Relaxed structures from a DFT study of Me-amd adsorbed on Al-terminated θ-CuAl2(001)

They can include metastable forms and reference structures, such as a clean host or a free molecule. Learned potentials proposed many of the starting structures, and made any amorphous part.

A slab (Al64C4Cu24H9N2), relaxed in rev-vdW-DF2 with the first 48 atoms held:
103
Lattice="12.0884 0 0 0 12.0884 0 0 0 25" pbc="T T F"
Al 3.979 0.957 6
Al 10.023 0.957 6
Al 0.957 2.065 6
Al 7.001 2.065 6
Al 5.088 3.979 6
Al 11.132 3.979 6
Al 2.065 5.088 6
Al 8.11 5.088 6
Al 3.979 7.001 6
Al 10.023 7.001 6
Al 0.957 8.11 6
Al 7.001 8.11 6
Al 5.088 10.023 6
Al 11.132 10.023 6
Al 2.065 11.132 6
Al 8.11 11.132 6
Cu 0 0 7.218
Cu 6.044 0 7.218
Cu 3.022 3.022 7.218
Cu 9.066 3.022 7.218
Cu 0 6.044 7.218
Cu 6.044 6.044 7.218
Cu 3.022 9.066 7.218
Cu 9.066 9.066 7.218
Al 2.065 0.957 8.435
Al 8.11 0.957 8.435
Al 5.088 2.065 8.435
Al 11.132 2.065 8.435
Al 0.957 3.979 8.435
Al 7.001 3.979 8.435
Al 3.979 5.088 8.435
Al 10.023 5.088 8.435
Al 2.065 7.001 8.435
Al 8.11 7.001 8.435
Al 5.088 8.11 8.435
Al 11.132 8.11 8.435
Al 0.957 10.023 8.435
Al 7.001 10.023 8.435
Al 3.979 11.132 8.435
Al 10.023 11.132 8.435
Cu 0 0 9.653
Cu 6.044 0 9.653
Cu 3.022 3.022 9.653
Cu 9.066 3.022 9.653
Cu 0 6.044 9.653
Cu 6.044 6.044 9.653
Cu 3.022 9.066 9.653
Cu 9.066 9.066 9.653
Al 3.964 0.942 10.837
Al 10.019 0.928 10.796
Al 0.948 2.09 10.802
Al 11.138 3.966 10.813
Al 2.058 5.103 10.808
Al 8.098 5.075 10.83
Al 3.95 6.997 10.796
Al 9.994 6.972 10.758
Al 6.988 8.116 10.813
Al 5.112 10.014 10.802
Al 2.048 11.114 10.837
Al 8.125 11.125 10.808
Al 7.002 2.062 10.865
Al 5.085 3.979 10.865
Al 0.938 8.123 10.884
Al 11.145 10.004 10.884
Cu 0.025 0.004 12.069
Cu 9.066 2.976 12.141
Cu 0.005 6.045 12.123
Cu 5.998 6.044 12.141
Cu 3.027 9.091 12.069
Cu 9.067 9.071 12.123
Cu 6.083 0.003 12.151
Cu 3.025 3.061 12.151
Al 8.365 0.704 13.075
Al 2.088 0.95 13.105
Al 11.156 2.044 13.116
Al 5.127 2.105 13.121
Al 0.911 3.941 13.123
Al 6.977 3.955 13.136
Al 9.982 5.087 13.089
Al 3.726 5.343 13.075
Al 8.109 6.96 13.089
Al 5.066 8.134 13.116
Al 6.963 9.978 13.123
Al 3.972 11.155 13.105
Al 10.91 7.888 13.18
Al 1.86 7.243 13.354
Al 10.265 10.926 13.354
Al 1.184 10.25 13.461
N 1.198 8.573 14.666
N 11.595 10.264 14.666
C 11.796 8.774 14.826
H 11.617 0.067 15.594
H 3.09 8.597 15.593
C 2.029 8.608 15.894
C 11.627 11.095 15.895
H 11.386 7.106 16.143
C 11.217 8.194 16.108
H 10.129 8.362 16.143
H 1.852 7.723 16.528
H 1.869 9.511 16.5
H 0.442 10.934 16.503
H 10.742 10.917 16.527
H 11.655 8.632 17.021

A slab (Al64C4Cu24H9N2), relaxed in rev-vdW-DF2 with the first 48 atoms held:
103
Lattice="12.0884 0 0 0 12.0884 0 0 0 25" pbc="T T F"
Al 3.979 0.957 6
Al 10.023 0.957 6
Al 0.957 2.065 6
Al 7.001 2.065 6
Al 5.088 3.979 6
Al 11.132 3.979 6
Al 2.065 5.088 6
Al 8.11 5.088 6
Al 3.979 7.001 6
Al 10.023 7.001 6
Al 0.957 8.11 6
Al 7.001 8.11 6
Al 5.088 10.023 6
Al 11.132 10.023 6
Al 2.065 11.132 6
Al 8.11 11.132 6
Cu 0 0 7.218
Cu 6.044 0 7.218
Cu 3.022 3.022 7.218
Cu 9.066 3.022 7.218
Cu 0 6.044 7.218
Cu 6.044 6.044 7.218
Cu 3.022 9.066 7.218
Cu 9.066 9.066 7.218
Al 2.065 0.957 8.435
Al 8.11 0.957 8.435
Al 5.088 2.065 8.435
Al 11.132 2.065 8.435
Al 0.957 3.979 8.435
Al 7.001 3.979 8.435
Al 3.979 5.088 8.435
Al 10.023 5.088 8.435
Al 2.065 7.001 8.435
Al 8.11 7.001 8.435
Al 5.088 8.11 8.435
Al 11.132 8.11 8.435
Al 0.957 10.023 8.435
Al 7.001 10.023 8.435
Al 3.979 11.132 8.435
Al 10.023 11.132 8.435
Cu 0 0 9.653
Cu 6.044 0 9.653
Cu 3.022 3.022 9.653
Cu 9.066 3.022 9.653
Cu 0 6.044 9.653
Cu 6.044 6.044 9.653
Cu 3.022 9.066 9.653
Cu 9.066 9.066 9.653
Al 10.033 0.936 10.819
Al 3.976 0.95 10.797
Al 0.949 2.08 10.812
Al 6.986 2.086 10.815
Al 11.143 3.978 10.813
Al 2.07 5.122 10.774
Al 8.122 5.101 10.808
Al 3.955 7.01 10.775
Al 10.024 6.999 10.822
Al 0.969 8.12 10.842
Al 6.982 8.113 10.814
Al 5.097 10.011 10.805
Al 11.164 10.004 10.774
Al 2.07 11.133 10.839
Al 8.138 11.139 10.819
Al 5.08 3.989 10.858
Cu 6.087 0.006 12.116
Cu 9.07 3.018 12.12
Cu 3.029 3.089 12.138
Cu 6.011 6.04 12.132
Cu 2.997 9.103 12.118
Cu 9.041 9.058 12.119
Cu 0.035 6.093 12.154
Cu 0.055 12.068 12.152
Al 2.187 0.946 13.037
Al 3.721 5.366 13.02
Al 11.196 8.263 13.008
Al 8.216 0.879 13.076
Al 5.112 2.08 13.113
Al 11.154 2.079 13.102
Al 6.967 3.939 13.099
Al 0.901 3.957 13.069
Al 10.016 5.11 13.104
Al 8.133 6.94 13.09
Al 5.045 8.113 13.119
Al 6.928 9.957 13.08
Al 10.078 11.092 13.13
Al 4.028 11.159 13.105
Al 1.047 10.111 13.356
Al 1.886 7.323 13.451
N 1.664 7.718 15.345
N 1.319 10.035 15.279
H 0.692 12.03 15.353
H 1.534 5.636 15.535
C 1.558 8.907 15.962
C 1.109 11.274 16.034
C 1.697 6.511 16.181
H 2.051 11.68 16.441
H 2.672 6.366 16.678
H 0.9 6.513 16.941
H 0.389 11.143 16.857
C 1.684 8.972 17.465
H 2.135 9.919 17.78
H 2.301 8.154 17.851
H 0.694 8.9 17.945

A slab (Al64C4Cu24H9N2), relaxed in rev-vdW-DF2 with the first 48 atoms held:
103
Lattice="12.0884 0 0 0 12.0884 0 0 0 25" pbc="T T F"
Al 3.979 0.957 6
Al 10.023 0.957 6
Al 0.957 2.065 6
Al 7.001 2.065 6
Al 5.088 3.979 6
Al 11.132 3.979 6
Al 2.065 5.088 6
Al 8.11 5.088 6
Al 3.979 7.001 6
Al 10.023 7.001 6
Al 0.957 8.11 6
Al 7.001 8.11 6
Al 5.088 10.023 6
Al 11.132 10.023 6
Al 2.065 11.132 6
Al 8.11 11.132 6
Cu 0 0 7.218
Cu 6.044 0 7.218
Cu 3.022 3.022 7.218
Cu 9.066 3.022 7.218
Cu 0 6.044 7.218
Cu 6.044 6.044 7.218
Cu 3.022 9.066 7.218
Cu 9.066 9.066 7.218
Al 2.065 0.957 8.435
Al 8.11 0.957 8.435
Al 5.088 2.065 8.435
Al 11.132 2.065 8.435
Al 0.957 3.979 8.435
Al 7.001 3.979 8.435
Al 3.979 5.088 8.435
Al 10.023 5.088 8.435
Al 2.065 7.001 8.435
Al 8.11 7.001 8.435
Al 5.088 8.11 8.435
Al 11.132 8.11 8.435
Al 0.957 10.023 8.435
Al 7.001 10.023 8.435
Al 3.979 11.132 8.435
Al 10.023 11.132 8.435
Cu 0 0 9.653
Cu 6.044 0 9.653
Cu 3.022 3.022 9.653
Cu 9.066 3.022 9.653
Cu 0 6.044 9.653
Cu 6.044 6.044 9.653
Cu 3.022 9.066 9.653
Cu 9.066 9.066 9.653
Al 3.966 0.951 10.814
Al 0.928 2.07 10.795
Al 6.972 2.095 10.758
Al 5.075 3.991 10.83
Al 11.125 3.964 10.809
Al 8.116 5.101 10.813
Al 10.014 6.977 10.802
Al 0.943 8.124 10.838
Al 6.997 8.139 10.795
Al 5.103 10.03 10.809
Al 11.114 10.04 10.837
Al 2.089 11.141 10.802
Al 10.004 0.944 10.884
Al 2.062 5.087 10.865
Al 3.979 7.004 10.865
Al 8.122 11.15 10.884
Cu 2.977 3.023 12.141
Cu 9.073 3.022 12.123
Cu 6.044 6.09 12.141
Cu 9.092 9.063 12.068
Cu 0.004 12.063 12.068
Cu 6.044 12.082 12.124
Cu 0.003 6.006 12.152
Cu 3.062 9.063 12.152
Al 2.041 0.934 13.117
Al 5.088 2.107 13.088
Al 0.705 3.724 13.075
Al 6.961 3.98 13.089
Al 3.955 5.111 13.136
Al 9.975 5.129 13.122
Al 2.105 6.962 13.121
Al 8.132 7.026 13.118
Al 11.156 8.118 13.105
Al 5.343 8.363 13.075
Al 0.953 10.002 13.106
Al 3.937 11.18 13.122
Al 7.893 1.174 13.175
Al 10.929 1.822 13.354
Al 7.245 10.227 13.356
Al 10.254 10.904 13.463
N 10.268 0.494 14.669
N 8.576 10.89 14.666
C 8.777 0.291 14.824
H 0.068 0.493 15.604
H 8.588 9 15.597
C 11.095 0.468 15.9
C 8.615 10.061 15.896
H 7.104 0.705 16.133
C 8.193 0.873 16.102
H 8.361 1.962 16.136
H 10.903 1.349 16.534
H 9.527 10.213 16.492
H 7.739 10.251 16.539
H 10.943 11.65 16.505
H 8.627 0.437 17.018

A slab (Al64C4Cu24H9N2), relaxed in rev-vdW-DF2 with the first 48 atoms held:
103
Lattice="12.0884 0 0 0 12.0884 0 0 0 25" pbc="T T F"
Al 3.979 0.957 6
Al 10.023 0.957 6
Al 0.957 2.065 6
Al 7.001 2.065 6
Al 5.088 3.979 6
Al 11.132 3.979 6
Al 2.065 5.088 6
Al 8.11 5.088 6
Al 3.979 7.001 6
Al 10.023 7.001 6
Al 0.957 8.11 6
Al 7.001 8.11 6
Al 5.088 10.023 6
Al 11.132 10.023 6
Al 2.065 11.132 6
Al 8.11 11.132 6
Cu 0 0 7.218
Cu 6.044 0 7.218
Cu 3.022 3.022 7.218
Cu 9.066 3.022 7.218
Cu 0 6.044 7.218
Cu 6.044 6.044 7.218
Cu 3.022 9.066 7.218
Cu 9.066 9.066 7.218
Al 2.065 0.957 8.435
Al 8.11 0.957 8.435
Al 5.088 2.065 8.435
Al 11.132 2.065 8.435
Al 0.957 3.979 8.435
Al 7.001 3.979 8.435
Al 3.979 5.088 8.435
Al 10.023 5.088 8.435
Al 2.065 7.001 8.435
Al 8.11 7.001 8.435
Al 5.088 8.11 8.435
Al 11.132 8.11 8.435
Al 0.957 10.023 8.435
Al 7.001 10.023 8.435
Al 3.979 11.132 8.435
Al 10.023 11.132 8.435
Cu 0 0 9.653
Cu 6.044 0 9.653
Cu 3.022 3.022 9.653
Cu 9.066 3.022 9.653
Cu 0 6.044 9.653
Cu 6.044 6.044 9.653
Cu 3.022 9.066 9.653
Cu 9.066 9.066 9.653
Al 3.976 0.937 10.814
Al 10.003 0.941 10.815
Al 0.949 2.094 10.82
Al 6.987 2.078 10.808
Al 5.09 3.979 10.823
Al 11.152 3.989 10.819
Al 2.085 5.12 10.774
Al 8.11 5.099 10.813
Al 3.968 7.013 10.841
Al 10.008 6.993 10.812
Al 0.955 8.114 10.839
Al 6.966 8.114 10.774
Al 5.078 9.999 10.775
Al 11.138 10.02 10.797
Al 2.078 11.141 10.805
Al 8.099 11.124 10.858
Cu 12.083 0.043 12.116
Cu 3.03 2.997 12.119
Cu 9.07 3.026 12.12
Cu 2.986 9.041 12.118
Cu 8.999 9.073 12.138
Cu 6.048 12.055 12.132
Cu 0.021 6.099 12.152
Cu 5.996 6.079 12.155
Al 3.825 5.152 13.008
Al 11.142 8.23 13.038
Al 6.721 9.764 13.02
Al 2.132 0.884 13.08
Al 8.149 0.923 13.098
Al 5.149 2.088 13.09
Al 11.209 2.171 13.076
Al 0.996 4.033 13.129
Al 6.978 3.972 13.104
Al 10.01 5.109 13.103
Al 8.132 6.944 13.069
Al 0.929 10.072 13.104
Al 3.976 11.089 13.118
Al 10.009 11.156 13.113
Al 1.977 7.091 13.356
Al 4.765 7.929 13.452
N 2.052 7.363 15.279
N 4.369 7.71 15.345
H 0.058 6.731 15.351
H 6.451 7.577 15.535
C 0.812 7.15 16.033
C 3.18 7.602 15.962
C 5.576 7.742 16.182
H 0.404 8.091 16.439
H 5.722 8.718 16.677
H 0.945 6.43 16.856
H 5.573 6.946 16.942
C 3.115 7.729 17.465
H 2.167 8.18 17.78
H 3.932 8.347 17.849
H 3.187 6.739 17.946
